Relaxed structures from a DFT study of these cases:
- an O vacancy with added F near the interface of amorphous HfO2 on amorphous InGa3Zn2O8
- an O vacancy near the interface of amorphous HfO2 on amorphous InGa3Zn2O8

They can include metastable forms and reference structures, such as a clean host or a free molecule. Learned potentials proposed many of the starting structures, and made any amorphous part.

A periodic cell (FGa30Hf40In10O159Zn20, charge +1), relaxed in HSE06:
260
Lattice="11 0 0 0 11 0 0 0 25.96" pbc="T T T"
O 6.271 8.412 0.008
Ga 0.866 4.843 0.176
O 0.645 1.342 0.402
Ga 1.799 9.368 0.57
O 4.514 5.745 0.734
O 4.295 10.99 0.661
O 10.279 5.845 0.934
O 0.464 8.117 0.864
O 3.434 8.463 0.908
Zn 4.777 1.888 1.004
In 9.761 2.441 1.108
O 7.729 9.969 1.284
Zn 7.306 0.851 1.691
O 1.826 5.518 1.655
O 7.182 5.849 1.704
Zn 7.074 7.969 1.774
In 9.792 9.798 1.829
O 1.052 10.38 1.963
O 6.232 2.621 2.142
Zn 5.707 4.577 2.09
Ga 4.497 9.777 2.094
Ga 1.411 1.294 2.152
O 3.159 2.029 2.191
Ga 0.511 6.776 2.262
O 0.597 3.032 2.394
O 9.002 7.779 2.352
O 9.351 0.857 2.469
Ga 8.891 5.624 2.539
In 3.464 6.766 2.45
O 8.916 3.734 2.553
Zn 2.616 3.846 2.703
O 5.213 8.079 2.858
O 5.776 0.052 2.969
O 1.725 7.853 3.137
O 4.22 4.916 3.372
O 10.592 5.8 3.542
O 3.349 10.168 3.485
Zn 7.562 2.876 3.619
Zn 4.051 1.011 3.712
Ga 1.518 9.656 3.734
Ga 0.148 4.072 3.882
O 10.28 9.64 3.978
O 1.165 0.758 4.091
O 8.188 6.052 4.304
In 10.077 0.785 4.501
In 9.028 7.966 4.496
Ga 6.736 10.652 4.459
O 1.882 4.277 4.568
Ga 5.424 7.884 4.711
O 7.075 8.889 4.687
O 8.012 0.967 4.934
O 3.46 6.903 4.886
O 10.239 2.961 5.031
O 6.607 3.572 5.092
Ga 3.442 5.062 5.158
O 3.677 1.976 5.274
Ga 7.204 5.204 5.551
O 1.593 9.295 5.585
O 5.885 6.446 5.716
O 5.846 0.245 5.958
In 1.891 1.288 6.014
Ga 2.741 8.024 6.127
Zn 5.059 2.924 6.154
O 4.551 8.699 6.339
O 9.703 7.913 6.457
O 10.783 0.332 6.563
Ga 7.415 1.119 6.745
Zn 10.992 9.33 6.678
Ga 10.423 3.409 6.795
O 4.059 4.54 6.836
Ga 4.71 10.393 7.09
O 1.026 2.656 7.321
O 7.915 5.203 7.279
O 10.506 5.153 7.288
O 3.001 0.029 7.377
Zn 5.63 7.234 7.415
O 6.293 2.333 7.569
O 9.06 2.342 7.565
Ga 9.095 6.625 7.615
O 2.024 7.424 7.708
O 8.266 10.779 7.773
Ga 9.873 0.662 8.179
Zn 0.907 5.893 8.249
O 7.373 7.657 8.231
O 5.737 10.414 8.599
In 7.665 3.622 8.665
O 0.39 9.804 8.667
Ga 4.198 4.678 8.762
Ga 7.409 9.432 8.824
O 4.516 6.66 8.895
Ga 2.172 10.359 8.882
Zn 1.75 2.67 9.028
Zn 5.443 1.55 9.176
O 3.742 2.897 9.171
O 10.168 6.903 9.216
Ga 2.818 7.398 9.446
O 5.995 4.646 9.573
O 2.334 5.475 9.598
O 3.414 9.187 9.568
O 1.932 0.792 9.972
O 9.876 1 10.012
Ga 10.697 8.683 9.998
O 7.148 2.084 10.085
O 8.92 9.338 10.104
In 6.291 6.651 10.197
O 8.84 4.182 10.448
O 6.377 8.844 10.457
O 1.305 7.822 10.622
Ga 4.821 9.904 10.644
Ga 9.517 5.888 10.679
O 4.808 0.722 10.777
O 1.06 3.174 10.755
Ga 8.292 0.987 11
Zn 0.445 0.45 11.102
In 3.291 2.002 11.212
O 8.116 6.885 11.189
Ga 1.806 4.816 11.371
Zn 7.207 3.501 11.541
Ga 7.896 8.854 11.625
O 3.48 4.02 11.722
O 10.932 5.352 11.724
O 5.046 6.659 11.875
O 0.064 9.589 11.864
In 10.247 3.177 12.051
O 7.646 10.737 12.173
O 4.447 9.38 12.352
O 8.365 2.144 12.496
Ga 4.69 5.046 12.547
Ga 1.109 8.043 12.51
O 10.96 1.296 12.793
O 2.07 6.317 12.842
O 2.773 0.964 12.932
O 6.202 4.117 12.973
Zn 5.611 8.074 13.158
O 1.237 3.718 13.344
O 7.497 8.353 13.316
Zn 10.401 10.455 13.447
O 10.568 7.408 13.511
Zn 3.416 10.238 13.615
O 9.713 4.238 13.918
Hf 0.266 5.514 13.872
Hf 7.375 0.744 14.069
Hf 1.5 1.929 14.106
O 2.091 8.605 14.075
O 4.299 5.225 14.408
Zn 8.879 7.719 14.421
O 5.703 2.006 14.705
Hf 3.177 6.91 14.72
O 8.93 10.634 14.688
Hf 5.786 4.002 15.041
O 4.909 7.927 14.969
O 0.57 10.839 15.07
O 8.418 2.051 15.35
O 6.13 10.591 15.266
O 1.606 5.71 15.393
O 2.942 2.379 15.518
O 3.32 10.538 15.531
O 7.413 4.94 15.621
O 0.237 2.274 15.707
F 10.052 5.928 15.72
Hf 9.194 3.868 15.876
Hf 9.932 0.781 16.094
Hf 4.593 0.97 16.115
O 8.01 7.887 16.11
Hf 1.589 9.45 16.16
Hf 6.182 8.82 16.427
O 2.719 7.636 16.628
O 0.027 8.057 16.714
O 5.431 3.913 17.033
O 0.017 4.165 17.085
Hf 1.815 2.983 17.158
Hf 0.849 6.245 17.224
O 5.534 7.13 17.538
O 10.139 10.344 17.488
O 5.937 1.163 17.604
O 8.506 4.247 17.747
O 9.543 1.836 17.84
Hf 6.889 5.548 17.811
Hf 9.152 8.448 17.752
O 3.498 1.866 17.89
O 4.968 9.645 17.922
O 7.509 9.652 17.888
O 2.162 10.075 17.893
O 2.253 4.8 18.049
O 1.04 1.745 18.522
Hf 3.739 8.025 18.458
O 8.275 6.806 18.67
Hf 5.281 2.799 18.809
Hf 10.112 3.642 18.94
O 10.806 5.734 18.959
O 1.698 7.441 18.978
Hf 10.104 0.417 19.224
Hf 6.43 10.908 19.212
Hf 2.695 0.475 19.317
O 6.146 4.687 19.441
O 10.177 8.387 19.54
O 3.881 6.411 19.696
O 6.929 2.045 19.786
O 4.64 0.903 19.972
Hf 1.825 5.569 19.996
O 3.278 9.377 20.082
O 8.401 10.773 20.085
O 0.791 10.764 20.165
O 0.788 3.848 20.337
O 8.911 4.503 20.306
O 9.911 2.056 20.434
O 4.213 3.425 20.448
Hf 9.489 6.489 20.474
Hf 0.988 8.751 20.523
O 6.163 9.739 20.918
O 2.384 1.573 21.119
Hf 4.771 5.301 21.221
Hf 7.585 3.256 21.263
O 0.452 6.764 21.284
O 8.077 7.678 21.317
Hf 0.58 2.229 21.55
O 2.698 5.586 21.794
Hf 8.125 9.621 21.794
Hf 4.394 9.039 21.876
O 10.308 9.439 21.928
Hf 4.221 1.995 22.017
O 6.663 4.91 21.996
O 5.307 7.175 22.017
O 2.299 8.434 22.145
O 6.234 2.143 22.495
O 9.158 5.746 22.513
O 4.256 10.954 22.527
O 8.709 2.8 22.887
O 4.265 3.957 22.916
Hf 7.246 6.693 22.965
O 0.503 3.439 23.123
Hf 1.649 6.773 23.107
O 0.448 0.915 23.242
O 7.164 8.733 23.449
O 8.695 10.735 23.468
Hf 10.682 10.13 23.743
Hf 9.693 4.33 23.825
O 3.18 1.699 24.013
O 0.369 8.202 23.995
O 4.269 8.915 24.015
Hf 7.106 2.222 24.406
O 3.105 6.355 24.43
O 0.308 5.781 24.501
O 5.791 5.972 24.47
Hf 3.941 10.851 24.567
O 6.098 0.319 24.694
Hf 1.289 2.162 24.686
Hf 4.152 4.486 24.799
O 8.431 6.712 24.763
O 8.033 3.98 24.974
O 1.934 10.307 24.974
Hf 7.51 9.94 25.125
O 5.432 3.01 25.411
Hf 10.193 7.35 25.397
Hf 4.632 7.458 25.372
O 10.676 3.488 25.519
O 2.334 3.814 25.469
O 9.613 9.419 25.482
Zn 7.235 5.508 25.799
O 8.228 1.35 25.883
